Relaxed structures from a DFT study of N on O's site in HfZrO4 (P-1)

They can include metastable forms and reference structures, such as a clean host or a free molecule. Learned potentials proposed many of the starting structures, and made any amorphous part.

A periodic cell (Hf12NO47Zr12, charge +5), relaxed in r2SCAN:
72
Lattice="-6.0065 5.1987 -5.2178 -6.0416 -5.2094 -5.2139 -3.3502 0.0228 10.493" pbc="T T T"
O -8.59 -0.794 -7.131
Zr -10.405 -0.083 -6.667
O -9.092 1.787 -6.682
Hf -7.433 -2.438 -6.341
O -11.019 -1.372 -5.273
O -6.332 -3.885 -5.162
O -11.185 1.266 -5.129
O -6.187 1.281 -5.083
O -8.135 3.454 -4.634
O -8.215 -1.684 -4.521
Hf -9.847 -2.852 -4.092
Hf -9.879 2.474 -4.003
Zr -7.021 -0.223 -3.718
Zr -12.064 -0.234 -3.647
O -8.654 0.956 -3.472
O -10.489 -1.354 -2.71
O -5.432 -1.307 -2.716
O -5.306 3.807 -2.703
O -5.57 -3.944 -2.628
O -5.857 1.35 -2.475
O -10.953 1.359 -2.437
N -3.372 -2.498 -2.295
O -2.731 -1.41 -1.993
O -7.724 -0.964 -1.864
O -7.665 4.228 -1.921
O -12.832 -0.966 -1.817
Zr -9.388 0.196 -1.507
Zr -4.411 0.293 -1.481
Zr -14.457 0.273 -1.443
Hf -6.477 -2.394 -1.086
Hf -6.573 2.768 -1.05
O -3.054 1.644 -0.785
O -8.041 -3.622 -0.714
O -8.205 1.67 -0.725
O -9.985 -1.315 -0.1
O -4.861 -1.301 -0.126
O -5.409 1.27 0.137
O -10.501 1.259 0.214
O -7.216 -1.693 0.716
O -12.333 -1.649 0.842
O -7.317 3.572 0.773
Hf -8.866 -2.842 1.1
Hf -8.928 2.395 1.144
Zr -10.95 -0.308 1.515
Zr -6.051 -0.221 1.542
Zr -0.902 -0.219 1.484
O -2.548 0.931 1.839
O -7.715 0.927 1.89
O -7.651 -4.175 1.99
O -9.553 -1.393 2.522
O -4.456 -1.332 2.541
O -9.648 3.894 2.6
O -10.088 -3.879 2.748
O -10.026 1.335 2.806
O -4.9 1.339 2.754
O -6.824 -1.039 3.373
Zr -3.32 0.212 3.711
Zr -8.395 0.195 3.753
Hf -5.554 2.823 4.138
Hf -5.584 -2.414 4.219
Hf -10.345 2.793 4.291
O -7.201 1.666 4.548
O -7.162 -3.684 4.807
O -9.21 -1.274 5.134
O -4.029 -1.298 5.139
O -9.008 3.963 5.209
O -4.404 1.29 5.339
O -6.428 -1.576 5.964
Hf -8.182 -2.628 6.265
Hf -7.915 2.367 6.407
Zr -5.078 -0.133 6.669
O -6.796 0.889 7.196

A periodic cell (Hf12NO47Zr12, charge +3), relaxed in r2SCAN:
72
Lattice="-6.0065 5.1987 -5.2178 -6.0416 -5.2094 -5.2139 -3.3502 0.0228 10.493" pbc="T T T"
O -8.593 -0.749 -7.15
Zr -10.351 0.184 -6.649
Hf -7.462 -2.305 -6.381
Hf -7.391 2.81 -6.353
O -9.133 1.771 -6.133
O -10.937 -1.24 -5.3
O -6.326 -3.899 -5.189
O -6.269 1.326 -5.152
O -11.419 1.308 -5.085
O -8.115 -1.685 -4.476
O -8.128 3.48 -4.471
Hf -9.847 2.439 -4.171
Hf -9.836 -2.776 -4.119
Hf -5.072 -2.659 -4.105
Zr -6.972 -0.104 -3.725
Zr -12.075 -0.183 -3.648
O -8.674 0.933 -3.457
O -10.491 -1.319 -2.711
O -5.408 -1.261 -2.7
O -5.296 3.927 -2.741
O -5.773 -3.822 -2.523
O -10.948 1.399 -2.494
O -5.811 1.423 -2.525
O -12.828 -0.907 -1.794
O -7.679 -0.871 -1.825
O -2.499 -0.801 -1.81
O -7.65 4.327 -1.84
Zr -14.561 0.153 -1.481
Zr -9.344 0.247 -1.527
Zr -4.253 0.259 -1.526
Hf -6.462 2.85 -1.091
Hf -6.492 -2.327 -1.047
O -3.102 1.837 -0.876
O -8.127 1.762 -0.79
O -8.133 -3.494 -0.724
O -13.048 1.443 -0.387
O -10.003 -1.257 -0.104
O -4.907 -1.23 -0.113
O -10.373 1.296 0.074
O -5.363 1.322 0.136
O -12.371 -1.624 0.826
O -7.229 -1.65 0.805
O -7.259 3.591 0.771
N -12.677 1.448 1.031
Hf -8.907 -2.774 1.118
Hf -8.886 2.419 1.099
Zr -11.031 -0.199 1.458
Zr -6.006 -0.167 1.545
Zr -0.944 -0.232 1.488
O -2.603 0.954 1.806
O -7.717 0.937 1.854
O -7.701 -4.143 2.028
O -9.579 -1.33 2.518
O -4.431 -1.322 2.509
O -9.54 3.897 2.544
O -10.124 -3.831 2.73
O -10.076 1.381 2.708
O -4.918 1.38 2.755
O -6.779 -0.954 3.543
Zr -8.463 0.294 3.736
Zr -3.334 0.274 3.719
Hf -5.47 -2.377 4.093
Hf -5.558 2.852 4.151
O -7.264 1.773 4.462
O -9.18 -1.202 5.111
O -4.139 -1.225 5.169
O -9.144 3.939 5.159
O -4.442 1.346 5.364
O -6.31 -2.324 6.328
Hf -8.03 2.451 6.329
Zr -5.089 -0.072 6.83
O -6.904 0.817 6.959

A periodic cell (Hf12NO47Zr12, charge +2, atomic moments summing to 0.7 μB), relaxed in r2SCAN:
72
Lattice="-6.0065 5.1987 -5.2178 -6.0416 -5.2094 -5.2139 -3.3502 0.0228 10.493" pbc="T T T"
O -8.578 -0.818 -7.123
Zr -10.324 0.119 -6.602
Hf -7.415 -2.393 -6.34
Hf -7.385 2.758 -6.301
O -9.112 1.707 -6.076
O -10.937 -1.303 -5.265
O -6.26 -3.915 -5.145
O -6.266 1.257 -5.113
O -11.401 1.249 -5.036
O -8.14 -1.704 -4.464
O -8.111 3.447 -4.417
Hf -9.826 -2.835 -4.091
Hf -4.851 -2.67 -4.098
Hf -9.832 2.385 -4.11
Zr -6.963 -0.19 -3.69
Zr -12.066 -0.236 -3.599
O -8.665 0.88 -3.402
O -10.487 -1.372 -2.677
O -5.382 -1.316 -2.68
O -5.268 3.866 -2.714
O -5.677 -3.858 -2.49
O -5.83 1.367 -2.479
O -10.946 1.353 -2.422
O -7.68 -0.941 -1.803
O -2.513 -0.888 -1.781
O -7.599 4.296 -1.811
O -12.834 -0.97 -1.749
Zr -14.599 0.111 -1.481
Zr -9.351 0.199 -1.483
Zr -4.244 0.217 -1.485
Hf -6.463 2.791 -1.052
Hf -6.472 -2.391 -1.031
O -3.069 1.759 -0.808
O -8.116 -3.556 -0.698
O -8.138 1.704 -0.749
O -13.045 1.356 -0.378
O -10.002 -1.316 -0.077
O -4.903 -1.297 -0.078
O -10.416 1.256 0.159
O -5.356 1.268 0.165
O -7.238 -1.713 0.81
O -7.239 3.523 0.818
O -12.313 -1.802 0.875
N -12.904 0.864 0.917
Hf -8.922 -2.852 1.148
Hf -8.887 2.371 1.143
Zr -11.042 -0.296 1.486
Zr -0.885 -0.25 1.513
Zr -6.021 -0.245 1.565
O -2.557 0.922 1.843
O -7.721 0.884 1.88
O -7.697 -4.204 2.045
O -4.425 -1.364 2.544
O -9.556 -1.404 2.559
O -9.563 3.843 2.556
O -10.117 -3.884 2.771
O -10.08 1.329 2.755
O -4.9 1.322 2.774
O -6.794 -1.019 3.472
Zr -3.309 0.215 3.742
Zr -8.473 0.218 3.754
Hf -5.479 -2.372 4.196
Hf -5.566 2.775 4.182
O -7.263 1.678 4.492
O -9.161 -1.278 5.155
O -4.011 -1.299 5.153
O -9.139 3.896 5.181
O -4.438 1.254 5.378
O -6.367 -1.782 6.092
Hf -8.027 2.383 6.369
Zr -5.176 -0.216 6.787
O -6.893 0.85 7.074

A periodic cell (Hf12NO47Zr12, charge +4, atomic moments summing to 0.8 μB), relaxed in r2SCAN:
72
Lattice="-6.0065 5.1987 -5.2178 -6.0416 -5.2094 -5.2139 -3.3502 0.0228 10.493" pbc="T T T"
O -8.588 -0.807 -7.14
Zr -10.38 -0.03 -6.642
O -9.098 1.809 -6.441
Hf -7.421 -2.439 -6.337
O -10.998 -1.364 -5.281
O -6.309 -3.879 -5.138
O -11.271 1.252 -5.099
O -6.206 1.286 -5.103
O -8.118 3.481 -4.584
O -8.214 -1.682 -4.529
Hf -9.843 -2.861 -4.098
Hf -9.869 2.465 -4.065
Zr -7.013 -0.218 -3.735
Zr -12.064 -0.234 -3.643
O -8.667 0.946 -3.487
O -10.489 -1.363 -2.712
O -5.452 -1.286 -2.739
O -5.287 3.836 -2.706
O -5.585 -3.925 -2.592
O -5.846 1.361 -2.49
O -10.951 1.357 -2.442
N -3.339 -2.564 -2.28
O -2.753 -1.347 -1.975
O -7.733 -0.965 -1.874
O -7.65 4.242 -1.897
O -12.827 -0.966 -1.807
Zr -9.388 0.201 -1.517
Zr -4.378 0.265 -1.503
Zr -14.456 0.264 -1.426
Hf -6.482 -2.395 -1.1
Hf -6.548 2.773 -1.06
O -3.035 1.629 -0.779
O -8.066 -3.611 -0.721
O -8.189 1.67 -0.741
O -9.992 -1.316 -0.102
O -4.893 -1.304 -0.136
O -5.392 1.266 0.127
O -10.49 1.257 0.203
O -7.238 -1.692 0.711
O -12.347 -1.639 0.829
O -7.297 3.557 0.774
Hf -8.875 -2.855 1.099
Hf -8.917 2.39 1.135
Zr -10.961 -0.306 1.514
Zr -6.047 -0.235 1.524
Zr -0.897 -0.223 1.487
O -2.543 0.939 1.85
O -7.707 0.923 1.881
O -7.662 -4.185 1.993
O -9.561 -1.4 2.516
O -4.444 -1.343 2.512
O -9.621 3.875 2.586
O -10.085 -3.892 2.77
O -10.016 1.323 2.788
O -4.904 1.331 2.752
O -6.823 -1.043 3.35
Zr -3.325 0.205 3.711
Zr -8.396 0.2 3.75
Hf -5.552 2.817 4.14
Hf -5.583 -2.412 4.204
Hf -10.416 2.794 4.244
O -7.204 1.664 4.54
O -7.149 -3.686 4.814
O -9.195 -1.277 5.13
O -4.027 -1.308 5.132
O -9.037 3.956 5.192
O -4.415 1.277 5.35
O -6.436 -1.54 5.931
Hf -8.144 -2.622 6.304
Hf -7.943 2.381 6.392
Zr -5.096 -0.169 6.694
O -6.793 0.92 7.18

A periodic cell (Hf24NO95Zr24, charge -1), relaxed in r2SCAN:
144
Lattice="4.2063 -10.4216 -5.2528 -4.2767 -10.3946 5.2606 -6.9153 -0.0147 -10.4522" pbc="T T T"
Zr -3.586 -10.643 -14.172
O -2.591 -9.066 -12.958
O -4.334 -11.305 -12.255
O -4.311 -6.098 -12.26
Zr -0.888 -10.176 -12.052
Hf -3.14 -7.613 -11.552
Hf -3.149 -12.808 -11.549
O -4.877 -13.884 -11.26
O -4.874 -8.675 -11.263
O -6.764 -16.874 -10.576
O -6.721 -11.694 -10.563
O -1.59 -11.715 -10.579
O -6.703 -6.494 -10.563
O -6.676 -1.29 -10.562
O -2.049 -9.131 -10.353
O -3.929 -17.336 -9.678
O -3.914 -12.155 -9.65
O -3.893 -6.958 -9.647
Hf -5.631 -18.468 -9.35
Hf -5.626 -13.233 -9.361
Hf -5.611 -8.035 -9.362
Hf -0.475 -8.039 -9.384
Hf -5.588 -2.829 -9.363
Zr -2.701 -10.642 -8.959
Zr -2.731 -15.851 -8.947
Zr -7.853 -15.848 -8.921
Zr -7.843 -10.636 -8.919
Zr -7.826 -5.433 -8.923
Zr -2.693 -5.442 -8.944
O -4.456 -14.74 -8.651
O -4.441 -9.547 -8.661
O 0.697 -9.547 -8.67
O -4.431 -4.356 -8.665
O -6.261 -11.772 -7.952
O -1.12 -11.771 -7.967
O -1.106 -6.573 -7.966
O -6.274 -16.977 -7.936
O -6.243 -6.573 -7.947
O -6.246 -1.391 -7.944
O -6.764 -14.264 -7.707
O -1.629 -14.259 -7.733
O -6.748 -9.061 -7.716
O -1.61 -9.063 -7.732
O -6.73 -3.865 -7.711
O -3.447 -16.499 -7.022
O -8.557 -11.274 -6.985
O -3.427 -11.289 -7.027
O 1.708 -11.291 -7.036
O -8.542 -6.067 -7.01
O -3.411 -6.091 -7.022
Zr -0.025 -10.194 -6.756
Zr -5.179 -15.399 -6.735
Zr -5.163 -10.194 -6.733
Zr -5.142 -4.987 -6.738
Hf -2.28 -18.009 -6.314
Hf -7.394 -12.8 -6.289
Hf -2.266 -12.801 -6.318
Hf -7.381 -7.592 -6.299
Hf -2.242 -7.601 -6.317
O 1.163 -8.67 -6.051
O -9.127 -8.619 -6.063
O -3.981 -19.078 -5.988
O -9.124 -13.873 -6.017
O -3.981 -13.879 -6.026
O -3.954 -8.68 -6.03
O -3.943 -3.474 -6.03
O -5.841 -16.892 -5.318
O -0.71 -16.897 -5.35
O -5.821 -11.695 -5.341
O -0.692 -11.693 -5.348
O -5.797 -6.482 -5.331
O -0.674 -6.49 -5.348
O -6.302 -14.342 -5.096
O -1.17 -14.338 -5.117
O -6.277 -9.118 -5.11
O -1.152 -9.136 -5.116
O -6.271 -3.932 -5.099
O -1.128 -3.936 -5.115
O -3.03 -17.346 -4.407
O -8.127 -12.204 -4.385
O -3.013 -12.15 -4.416
O 2.121 -12.153 -4.436
O 2.133 -6.953 -4.433
O -2.995 -6.95 -4.416
O -2.968 -1.754 -4.406
Hf -4.745 -13.211 -4.123
Hf 0.403 -13.224 -4.149
Hf -4.721 -8.026 -4.131
Hf 0.418 -8.026 -4.147
Hf -4.704 -2.806 -4.138
Zr -1.838 -15.832 -3.706
Zr -7.007 -10.603 -3.676
Zr -1.819 -10.635 -3.707
Zr -1.804 -5.43 -3.709
O -3.568 -14.729 -3.418
O 1.562 -14.741 -3.448
N -8.705 -9.551 -3.414
O -3.543 -9.535 -3.425
O 1.572 -9.549 -3.45
O -3.535 -4.332 -3.427
O -0.254 -16.969 -2.736
O -5.339 -11.778 -2.688
O -0.235 -11.768 -2.732
O -5.349 -6.553 -2.718
O -0.221 -6.564 -2.733
O -0.757 -19.459 -2.496
O -5.877 -14.262 -2.474
O -0.739 -14.254 -2.493
O -0.726 -9.052 -2.496
O -5.836 -9.04 -2.473
O -0.705 -3.848 -2.497
O -2.558 -16.48 -1.784
O -2.532 -11.276 -1.78
O -2.522 -6.075 -1.785
O -7.653 -11.29 -1.735
Zr -4.286 -15.387 -1.5
Zr 0.845 -15.386 -1.516
Zr -4.277 -10.191 -1.506
Zr 0.863 -10.185 -1.522
Zr -4.255 -4.974 -1.507
Zr 0.879 -4.984 -1.524
Hf -1.385 -17.994 -1.077
Hf -6.492 -12.793 -1.058
Hf -1.37 -12.794 -1.077
Hf -1.357 -7.593 -1.08
Hf -1.332 -2.384 -1.077
O -3.093 -13.864 -0.789
O -3.078 -8.663 -0.795
O -3.057 -3.456 -0.798
O -4.927 -11.681 -0.076
O -0.313 -19.531 0.111
O -0.284 -14.317 0.127
O -5.394 -9.124 0.141
O -0.273 -9.126 0.121
O -0.248 -3.922 0.118
O -2.12 -12.146 0.83
O -2.105 -6.942 0.822
Hf -3.841 -13.217 1.117
Hf -3.827 -8.013 1.108
Zr -6.059 -10.621 1.553
O -2.676 -14.734 1.813
O -2.667 -9.537 1.805
O -4.473 -11.753 2.534
Zr -3.373 -10.162 3.746

A periodic cell (Hf24NO95Zr24, charge +1), relaxed in r2SCAN:
144
Lattice="4.2063 -10.4216 -5.2528 -4.2767 -10.3946 5.2606 -6.9153 -0.0147 -10.4522" pbc="T T T"
Zr -3.637 -10.647 -14.206
O -2.53 -9.089 -12.985
O -4.319 -11.313 -12.274
O -4.31 -6.112 -12.264
Zr -1.015 -10.336 -12.007
Hf -3.128 -7.605 -11.566
Hf -3.199 -12.85 -11.549
O -4.888 -13.923 -11.255
O -4.821 -8.709 -11.251
O -6.752 -16.902 -10.58
O -1.626 -11.762 -10.568
O -6.718 -11.701 -10.568
O -6.692 -6.5 -10.565
O -6.699 -1.29 -10.578
O -1.881 -9.151 -10.375
O -3.984 -17.25 -9.715
O -3.934 -12.155 -9.658
O -3.863 -6.966 -9.657
Hf -5.65 -13.234 -9.356
Hf -5.601 -8.032 -9.359
Hf -5.601 -2.827 -9.386
Hf -5.659 -18.401 -9.334
Hf -0.55 -7.966 -9.273
Zr -2.744 -15.827 -8.959
Zr -7.876 -15.833 -8.928
Zr -2.719 -10.663 -8.937
Zr -7.845 -10.637 -8.926
Zr -7.831 -5.452 -8.933
Zr -2.716 -5.413 -8.944
O 0.65 -9.546 -8.768
O -4.417 -9.533 -8.653
O -4.422 -4.316 -8.657
O -4.461 -14.715 -8.64
O -1.127 -11.768 -7.975
O -6.24 -6.564 -7.951
O -6.223 -1.351 -7.975
O -6.286 -16.955 -7.94
O -6.265 -11.761 -7.947
O -1.13 -6.561 -7.938
O -6.773 -14.251 -7.709
O -1.618 -14.254 -7.742
O -6.737 -9.058 -7.709
O -1.627 -9.05 -7.717
O -6.739 -3.851 -7.723
O 1.694 -11.28 -7.06
O -8.591 -6.159 -7.053
O -3.413 -16.439 -7.03
O -8.588 -11.317 -7.035
O -3.428 -11.298 -7.032
O -3.424 -6.084 -7.027
O -4.05 -19.057 -6.913
Zr -0.035 -10.205 -6.77
Zr -5.17 -15.381 -6.737
Zr -5.166 -10.195 -6.734
Zr -5.156 -4.994 -6.737
Hf -2.217 -17.985 -6.429
Hf -7.397 -12.784 -6.296
Hf -2.26 -12.81 -6.319
Hf -7.379 -7.603 -6.274
Hf -2.26 -7.592 -6.292
O 1.16 -8.685 -6.07
O -9.103 -13.881 -5.986
O -3.986 -13.868 -6.027
O -3.955 -8.684 -6.028
O -3.948 -3.488 -6.019
O -9.019 -8.802 -5.842
O -0.725 -16.904 -5.373
O -0.689 -11.698 -5.36
O -5.821 -16.906 -5.317
O -5.818 -11.707 -5.332
O -5.813 -6.503 -5.334
O -0.672 -6.482 -5.347
O -1.178 -14.357 -5.124
O -6.313 -14.333 -5.092
O -6.262 -9.145 -5.092
O -1.146 -9.137 -5.12
O -6.279 -3.94 -5.109
O -1.128 -3.928 -5.113
O -3.1 -17.465 -4.567
O 2.104 -12.158 -4.453
O 2.121 -6.936 -4.464
O -3.002 -12.169 -4.413
O -8.196 -12.051 -4.406
O -2.991 -6.946 -4.415
O -2.978 -1.758 -4.407
Hf 0.39 -13.247 -4.151
Hf 0.409 -8.02 -4.157
Hf -4.728 -13.226 -4.135
Hf -4.694 -8.044 -4.14
Hf -4.699 -2.829 -4.129
Zr -1.874 -15.878 -3.751
Zr -1.797 -10.644 -3.715
Zr -1.791 -5.426 -3.705
Zr -6.912 -10.638 -3.639
O -3.589 -14.784 -3.454
O 1.571 -14.74 -3.441
O -3.507 -9.547 -3.435
O 1.577 -9.533 -3.449
O -3.527 -4.339 -3.427
N -8.413 -9.189 -3.053
O -0.28 -16.981 -2.76
O -5.365 -11.765 -2.705
O -0.216 -11.789 -2.733
O -5.348 -6.562 -2.733
O -0.211 -6.564 -2.732
O -0.758 -19.469 -2.504
O -5.864 -14.255 -2.47
O -0.764 -14.291 -2.516
O -5.748 -9.055 -2.488
O -0.712 -9.06 -2.495
O -0.703 -3.849 -2.499
O -2.6 -16.541 -1.856
O -2.522 -11.3 -1.799
O -2.523 -6.086 -1.795
O -7.684 -11.307 -1.728
Zr -4.281 -15.376 -1.492
Zr 0.829 -15.41 -1.54
Zr -4.233 -10.199 -1.5
Zr 0.868 -10.188 -1.517
Zr -4.24 -4.968 -1.514
Zr 0.879 -4.98 -1.521
Hf -1.4 -18.009 -1.092
Hf -1.36 -12.807 -1.091
Hf -1.347 -7.592 -1.087
Hf -1.345 -2.382 -1.099
Hf -6.505 -12.808 -1.041
O -3.083 -13.882 -0.797
O -3.058 -8.685 -0.782
O -3.061 -3.458 -0.805
O -4.935 -11.68 -0.088
O -0.297 -19.522 0.117
O -0.294 -14.331 0.115
O -5.418 -9.116 0.11
O -0.247 -9.122 0.119
O -0.249 -3.922 0.107
O -2.132 -12.124 0.798
O -2.122 -6.926 0.788
Hf -3.841 -13.203 1.112
Hf -3.829 -8.018 1.094
Zr -6.071 -10.611 1.531
O -2.674 -14.716 1.826
O -2.633 -9.477 1.857
O -4.482 -11.748 2.52
Zr -3.378 -10.177 3.741

A periodic cell (Hf24NO95Zr24, charge +3), relaxed in r2SCAN:
144
Lattice="4.2063 -10.4216 -5.2528 -4.2767 -10.3946 5.2606 -6.9153 -0.0147 -10.4522" pbc="T T T"
Zr -3.671 -10.693 -14.195
O -2.452 -9.133 -13.031
O -4.304 -11.311 -12.247
O -4.316 -6.097 -12.237
Zr -1.043 -10.369 -11.979
Hf -3.212 -12.869 -11.525
Hf -3.133 -7.594 -11.546
O -4.914 -13.895 -11.26
O -4.804 -8.716 -11.256
O -6.75 -16.923 -10.557
O -6.712 -11.726 -10.55
O -1.631 -11.716 -10.564
O -6.706 -1.305 -10.565
O -6.687 -6.507 -10.543
O -1.853 -9.136 -10.396
O -3.855 -6.973 -9.653
O -3.903 -12.218 -9.601
Hf -5.885 -18.419 -9.373
Hf -5.65 -13.257 -9.352
Hf -5.595 -8.032 -9.368
Hf -5.593 -2.824 -9.382
Hf -0.552 -7.954 -9.248
Zr -7.91 -15.816 -8.906
Zr -2.679 -15.787 -8.858
Zr -7.852 -10.659 -8.93
Zr -2.713 -10.659 -8.92
Zr -7.82 -5.452 -8.895
Zr -2.729 -5.401 -8.927
O 0.637 -9.549 -8.763
O -4.51 -14.907 -8.741
O -4.422 -9.553 -8.663
O -4.443 -4.325 -8.644
O -1.13 -11.794 -7.966
O -6.329 -16.985 -7.928
O -6.262 -11.77 -7.941
O -6.243 -6.587 -7.926
O -1.153 -6.556 -7.918
O -6.203 -1.351 -7.947
O -1.638 -14.289 -7.75
O -6.749 -14.256 -7.709
O -6.741 -9.068 -7.714
O -1.64 -9.054 -7.714
O -6.746 -3.855 -7.699
O 1.685 -11.292 -7.061
O -4.063 -18.951 -7.044
O -8.584 -11.311 -7.026
O -3.403 -11.277 -7.013
O -3.449 -6.074 -7.002
O -3.349 -16.372 -6.942
O -8.551 -6.147 -6.877
Zr -0.045 -10.215 -6.762
Zr -5.171 -15.414 -6.724
Zr -5.139 -10.214 -6.749
Zr -5.179 -5 -6.717
Hf -7.396 -12.791 -6.296
Hf -2.261 -12.817 -6.303
Hf -7.368 -7.706 -6.307
Hf -2.268 -7.589 -6.281
O -4.02 -13.844 -6.074
O 1.131 -8.679 -6.074
O -3.976 -3.44 -6.051
O -9.101 -13.874 -5.973
O -3.982 -8.655 -6.032
O -9.095 -8.749 -5.857
O -5.816 -16.901 -5.306
O -0.703 -16.898 -5.337
O -5.809 -11.709 -5.325
O -0.689 -11.704 -5.345
O -5.967 -6.501 -5.272
O -0.68 -6.47 -5.327
O -1.186 -14.358 -5.125
O -6.321 -14.337 -5.089
O -6.255 -9.176 -5.123
O -1.16 -9.133 -5.11
O -6.265 -3.93 -5.079
O -1.163 -3.902 -5.122
O -3.092 -17.484 -4.543
O 2.131 -6.952 -4.453
O -3.005 -1.715 -4.46
O -3.005 -12.181 -4.415
O 2.098 -12.189 -4.433
O -8.192 -12.012 -4.398
O -3.009 -6.93 -4.406
Hf 0.378 -13.263 -4.131
Hf -4.725 -13.242 -4.142
Hf -4.683 -8.041 -4.127
Hf 0.401 -8.022 -4.142
Hf -4.68 -2.826 -4.129
O -8.016 -7.469 -3.934
Zr -1.876 -15.874 -3.737
Zr -6.832 -10.638 -3.703
Zr -1.795 -10.648 -3.71
Zr -1.784 -5.418 -3.695
O -3.606 -14.797 -3.465
O 1.569 -14.772 -3.409
O -3.514 -9.552 -3.441
O 1.574 -9.544 -3.441
O -3.525 -4.323 -3.415
N -8.224 -8.763 -3.221
O -0.284 -16.981 -2.729
O -5.379 -11.767 -2.716
O -0.214 -11.794 -2.719
O -5.307 -6.567 -2.696
O -0.209 -6.564 -2.716
O -0.769 -19.47 -2.514
O -0.773 -14.296 -2.514
O -5.878 -14.244 -2.469
O -5.74 -9.053 -2.488
O -0.713 -9.062 -2.484
O -0.714 -3.848 -2.491
O -2.622 -16.537 -1.853
O -2.523 -11.303 -1.797
O -7.718 -11.182 -1.815
O -2.509 -6.083 -1.773
Zr -4.303 -15.368 -1.485
Zr 0.823 -15.417 -1.521
Zr -4.219 -10.19 -1.491
Zr 0.86 -10.2 -1.507
Zr -4.216 -4.979 -1.488
Zr 0.866 -4.981 -1.499
Hf -1.445 -18.013 -1.112
Hf -6.523 -12.781 -1.061
Hf -1.367 -12.815 -1.087
Hf -6.383 -7.559 -1.135
Hf -1.339 -7.598 -1.067
Hf -1.353 -2.391 -1.092
O -3.095 -13.886 -0.792
O -3.058 -8.674 -0.766
O -3.062 -3.467 -0.781
O -4.949 -11.669 -0.098
O -0.382 -19.564 0.095
O -0.302 -14.35 0.117
O -5.421 -9.104 0.11
O -0.235 -9.137 0.123
O -0.247 -3.938 0.132
O -2.142 -12.132 0.799
O -2.098 -6.942 0.847
Hf -3.86 -13.198 1.107
Hf -3.823 -8.015 1.118
Zr -6.08 -10.597 1.532
O -2.69 -14.708 1.841
O -2.639 -9.497 1.857
O -4.492 -11.748 2.518
Zr -3.397 -10.202 3.723
